Relaxed surfaces of ScSi (Cmcm)

Miller indices refer to the conventional cell with roughly a = 4.0 Å, b = 9.9 Å, c = 3.7 Å. A slab's termination, or an adsorbate's site, needn't be the most stable one. Unless it was free, the lattice is the bulk crystal's, which may come from another functional.

A (010) slab with OH added as an adsorbate (HOSc16Si16), relaxed in RPBE with the first 16 atoms held:
34
Lattice="0 8.0595 0 -7.3879 -4.0297 0 0 0 22.6711" pbc="T T F"
Sc -6.464 0 6.327
Sc -2.77 0 6.327
Sc -6.464 4.03 6.327
Sc -2.77 4.03 6.327
Si -4.617 -2.015 6.722
Si -4.617 2.015 6.722
Si -0.923 2.015 6.722
Si -0.923 6.045 6.722
Si -6.464 -2.015 8.396
Si -6.464 2.015 8.396
Si -2.77 2.015 8.396
Si -2.77 6.045 8.396
Sc -4.617 0 8.97
Sc -0.923 0 8.97
Sc -4.617 4.03 8.97
Sc -0.923 4.03 8.97
Sc -6.464 -2.019 11.155
Sc -6.464 2.012 11.215
Sc -2.798 2.011 11.216
Sc -2.743 6.04 11.216
Si -4.596 -0.015 11.774
Si -0.947 0.008 11.771
Si -4.594 4.037 11.771
Si -0.945 4.015 11.774
Si -6.464 -0.098 13.316
Si -6.464 4.12 13.311
Si -2.768 -0.009 13.483
Si -2.773 4.021 13.483
Sc -4.607 -2.021 13.854
Sc -0.934 2.009 13.854
Sc -4.84 2.001 14.044
Sc -0.701 6.031 14.044
O -6.464 2.032 15.557
H -6.464 2.895 16.007

A (010) slab with OH added as an adsorbate (HOSc16Si16), relaxed in RPBE with the first 16 atoms held:
34
Lattice="0 8.0595 0 -7.3879 -4.0297 0 0 0 22.6711" pbc="T T F"
Sc -6.464 0 6.327
Sc -2.77 0 6.327
Sc -6.464 4.03 6.327
Sc -2.77 4.03 6.327
Si -4.617 -2.015 6.722
Si -4.617 2.015 6.722
Si -0.923 2.015 6.722
Si -0.923 6.045 6.722
Si -6.464 -2.015 8.396
Si -6.464 2.015 8.396
Si -2.77 2.015 8.396
Si -2.77 6.045 8.396
Sc -4.617 0 8.97
Sc -0.923 0 8.97
Sc -4.617 4.03 8.97
Sc -0.923 4.03 8.97
Sc -6.459 -2.015 11.204
Sc -6.461 2.015 11.183
Sc -2.775 2.015 11.183
Sc -2.777 6.045 11.204
Si -4.618 -0.005 11.797
Si -0.924 0 11.758
Si -4.618 4.035 11.798
Si -0.924 4.03 11.758
Si -6.478 0.013 13.414
Si -2.758 0.013 13.415
Si -6.479 4.016 13.415
Si -2.758 4.016 13.415
Sc -4.618 2.015 13.85
Sc -0.922 2.015 13.851
Sc -0.926 6.044 13.851
Sc -4.62 -2.016 14.147
O -4.631 -2.019 16.052
H -4.657 -2.089 17.01
